Relaxed crystal structures

Y2HfCu4Ge4 (Immm), relaxed in r2SCAN:
{"group": "Immm", "cell": {"a": 4.159, "b": 6.495, "c": 13.62}, "sites": [["Y", "4i", 0, 0, 0.3707], ["Hf", "2b", 0, 0.5, 0.5], ["Cu", "8l", 0, 0.1896, 0.17], ["Ge", "4g", 0, 0.2947, 0], ["Ge", "4j", 0.5, 0, 0.2122]]}
